Relaxed surfaces of ZrDyPd6 (Fm-3m)

Miller indices refer to the conventional cell with roughly a = 8.1 Å. A slab's termination, or an adsorbate's site, needn't be the most stable one. Unless it was free, the lattice is the bulk crystal's, which may come from another functional.

A (111) slab with H added as an adsorbate (Dy6HPd36Zr6), relaxed in RPBE with the first 24 atoms held:
49
Lattice="0 10.0536 0 -8.7066 5.0268 0 0 0 22.4489" pbc="T T F"
Dy -2.902 1.676 6.384
Dy -5.804 6.702 6.384
Dy 0 6.702 6.384
Pd 0 1.699 6.515
Pd -7.235 4.177 6.515
Pd -4.374 4.177 6.515
Pd -1.431 4.177 6.515
Pd -2.902 6.726 6.515
Pd -7.276 9.204 6.515
Pd -4.333 9.204 6.515
Pd -1.471 9.204 6.515
Pd -5.804 11.753 6.515
Pd -1.451 0.838 8.79
Zr -5.804 3.351 8.79
Pd -2.902 3.351 8.79
Zr 0 3.351 8.79
Pd -7.256 5.865 8.79
Pd -4.353 5.865 8.79
Pd -1.451 5.865 8.79
Pd -5.804 8.378 8.79
Zr -2.902 8.378 8.79
Pd 0 8.378 8.79
Pd -7.256 10.891 8.79
Pd -4.353 10.891 8.79
Dy 0 0 11.241
Pd -4.348 2.51 11.164
Pd -1.451 2.51 11.176
Pd -5.808 5.028 11.176
Dy -2.902 5.027 11.237
Pd 0 5.033 11.164
Pd -7.256 7.537 11.176
Pd -4.359 7.537 11.164
Pd -1.448 7.542 11.176
Dy -5.804 10.054 11.237
Pd -2.899 10.055 11.176
Pd -7.258 12.569 11.176
Zr -2.921 1.687 13.346
Zr -5.786 6.713 13.346
Zr 0 6.681 13.346
Pd 0 1.671 13.6
Pd -7.259 4.191 13.6
Pd -4.365 4.186 13.556
Pd -1.443 4.18 13.556
Pd -2.898 6.714 13.556
Pd -7.264 9.207 13.556
Pd -4.341 9.213 13.556
Pd -1.447 9.218 13.6
Pd -5.808 11.741 13.556
H 0 0 14.429

A (111) slab with H added as an adsorbate (Dy6HPd36Zr6), relaxed in RPBE with the first 24 atoms held:
49
Lattice="0 10.0536 0 -8.7066 5.0268 0 0 0 22.4489" pbc="T T F"
Pd 0 1.68 6.427
Pd -7.252 4.187 6.427
Pd -4.357 4.187 6.427
Pd -1.447 4.187 6.427
Pd -2.902 6.707 6.427
Pd -7.259 9.214 6.427
Pd -4.35 9.214 6.427
Pd -1.455 9.214 6.427
Pd -5.804 11.733 6.427
Zr -2.902 1.676 6.609
Zr -5.804 6.702 6.609
Zr 0 6.702 6.609
Dy 0 0 8.79
Pd -4.353 2.513 8.79
Pd -1.451 2.513 8.79
Pd -5.804 5.027 8.79
Dy -2.902 5.027 8.79
Pd 0 5.027 8.79
Pd -7.256 7.54 8.79
Pd -4.353 7.54 8.79
Pd -1.451 7.54 8.79
Dy -5.804 10.054 8.79
Pd -2.902 10.054 8.79
Pd -7.256 12.567 8.79
Pd -1.468 0.848 11.167
Pd -2.909 3.337 11.175
Zr -5.804 3.351 11.237
Pd -7.24 5.866 11.175
Pd -4.369 5.866 11.175
Pd -1.434 5.875 11.167
Pd -5.804 8.358 11.167
Pd -7.265 10.905 11.175
Pd -4.344 10.905 11.175
Pd -8.7 13.39 11.175
Zr 0 3.351 11.254
Zr -2.902 8.378 11.254
Pd -7.226 4.172 13.503
Pd -4.383 4.172 13.503
Pd -1.441 4.175 13.47
Pd -8.699 6.718 13.47
Pd -2.91 6.718 13.47
Pd -7.273 9.214 13.47
Pd -4.336 9.214 13.47
Pd -1.461 9.202 13.47
Pd -5.804 11.763 13.503
Dy -2.881 1.663 13.572
Dy -5.804 6.727 13.572
Dy -0.021 6.69 13.572
H -5.804 3.351 14.419

A (111) slab with H added as an adsorbate (Dy6HPd36Zr6), relaxed in RPBE with the first 24 atoms held:
49
Lattice="0 10.0536 0 -8.7066 5.0268 0 0 0 22.4489" pbc="T T F"
Dy -2.902 1.676 6.384
Dy -5.804 6.702 6.384
Dy 0 6.702 6.384
Pd 0 1.699 6.515
Pd -7.235 4.177 6.515
Pd -4.374 4.177 6.515
Pd -1.431 4.177 6.515
Pd -2.902 6.726 6.515
Pd -7.276 9.204 6.515
Pd -4.333 9.204 6.515
Pd -1.471 9.204 6.515
Pd -5.804 11.753 6.515
Pd -1.451 0.838 8.79
Zr -5.804 3.351 8.79
Pd -2.902 3.351 8.79
Zr 0 3.351 8.79
Pd -7.256 5.865 8.79
Pd -4.353 5.865 8.79
Pd -1.451 5.865 8.79
Pd -5.804 8.378 8.79
Zr -2.902 8.378 8.79
Pd 0 8.378 8.79
Pd -7.256 10.891 8.79
Pd -4.353 10.891 8.79
Pd -4.349 2.511 11.151
Pd -1.454 2.511 11.168
Dy -8.704 5.025 11.238
Pd -5.801 5.027 11.17
Dy -2.897 5.031 11.236
Pd -7.258 7.527 11.186
Pd -4.356 7.536 11.166
Pd -1.441 7.548 11.186
Dy -5.806 10.047 11.236
Pd -8.704 10.058 11.166
Pd -2.902 10.057 11.168
Pd -7.254 12.564 11.17
Zr -2.914 1.682 13.351
Zr -5.78 6.695 13.358
Zr -8.688 11.712 13.358
Pd -7.221 4.169 13.548
Pd -4.34 4.172 13.563
Pd -1.433 4.194 13.556
Pd -8.682 6.706 13.575
Pd -2.893 6.71 13.558
Pd -7.257 9.204 13.558
Pd -4.349 9.197 13.556
Pd -1.441 9.193 13.575
Pd -5.783 11.726 13.563
H -1.136 0.656 14.517

A (111) slab with CO added as an adsorbate (CDy6OPd36Zr6), relaxed in RPBE with the first 24 atoms held:
50
Lattice="0 10.0536 0 -8.7066 5.0268 0 0 0 22.4489" pbc="T T F"
Dy -2.902 1.676 6.384
Dy -5.804 6.702 6.384
Dy 0 6.702 6.384
Pd 0 1.699 6.515
Pd -7.235 4.177 6.515
Pd -4.374 4.177 6.515
Pd -1.431 4.177 6.515
Pd -2.902 6.726 6.515
Pd -7.276 9.204 6.515
Pd -4.333 9.204 6.515
Pd -1.471 9.204 6.515
Pd -5.804 11.753 6.515
Pd -1.451 0.838 8.79
Zr -5.804 3.351 8.79
Pd -2.902 3.351 8.79
Zr 0 3.351 8.79
Pd -7.256 5.865 8.79
Pd -4.353 5.865 8.79
Pd -1.451 5.865 8.79
Pd -5.804 8.378 8.79
Zr -2.902 8.378 8.79
Pd 0 8.378 8.79
Pd -7.256 10.891 8.79
Pd -4.353 10.891 8.79
Dy 0 0 11.213
Pd -4.355 2.514 11.16
Pd -1.452 2.503 11.185
Pd -5.813 5.033 11.185
Dy -2.902 5.027 11.237
Pd 0 5.025 11.16
Pd -7.255 7.53 11.185
Pd -4.352 7.541 11.16
Pd -1.442 7.545 11.185
Dy -5.804 10.054 11.237
Pd -2.894 10.059 11.185
Pd -7.265 12.571 11.185
Zr -2.983 1.722 13.345
Zr 0 6.609 13.345
Zr -5.724 6.749 13.345
Pd 0 1.655 13.623
Pd -7.274 4.199 13.623
Pd -4.374 4.204 13.564
Pd -1.454 4.163 13.563
Pd -2.879 6.713 13.563
Pd -7.253 9.19 13.564
Pd -4.333 9.231 13.563
Pd -1.433 9.226 13.623
Pd -5.828 11.739 13.564
C 0 0 14.954
O 0 0 16.144

A (111) slab with CO added as an adsorbate (CDy6OPd36Zr6), relaxed in RPBE with the first 24 atoms held:
50
Lattice="0 10.0536 0 -8.7066 5.0268 0 0 0 22.4489" pbc="T T F"
Pd 0 1.68 6.427
Pd -7.252 4.187 6.427
Pd -4.357 4.187 6.427
Pd -1.447 4.187 6.427
Pd -2.902 6.707 6.427
Pd -7.259 9.214 6.427
Pd -4.35 9.214 6.427
Pd -1.455 9.214 6.427
Pd -5.804 11.733 6.427
Zr -2.902 1.676 6.609
Zr -5.804 6.702 6.609
Zr 0 6.702 6.609
Dy 0 0 8.79
Pd -4.353 2.513 8.79
Pd -1.451 2.513 8.79
Pd -5.804 5.027 8.79
Dy -2.902 5.027 8.79
Pd 0 5.027 8.79
Pd -7.256 7.54 8.79
Pd -4.353 7.54 8.79
Pd -1.451 7.54 8.79
Dy -5.804 10.054 8.79
Pd -2.902 10.054 8.79
Pd -7.256 12.567 8.79
Pd -1.459 0.86 11.185
Pd -2.887 3.333 11.185
Zr 0 3.351 11.176
Pd -7.247 5.887 11.185
Pd -4.368 5.873 11.168
Pd -1.428 5.86 11.185
Pd -5.819 8.36 11.185
Pd 0 8.361 11.168
Pd -7.279 10.887 11.185
Pd -4.339 10.9 11.168
Zr -5.804 3.351 11.251
Zr -2.902 8.378 11.251
Pd 0 1.716 13.512
Pd -7.226 4.202 13.478
Pd -4.357 4.157 13.478
Pd -1.416 4.168 13.512
Pd -2.876 6.721 13.478
Pd -7.291 9.195 13.512
Pd -4.35 9.184 13.478
Pd -1.48 9.229 13.478
Pd -5.83 11.748 13.478
Dy -5.735 6.662 13.576
Dy 0 6.783 13.576
Dy -2.972 11.689 13.576
C 0 3.35 14.872
O 0 3.35 16.067
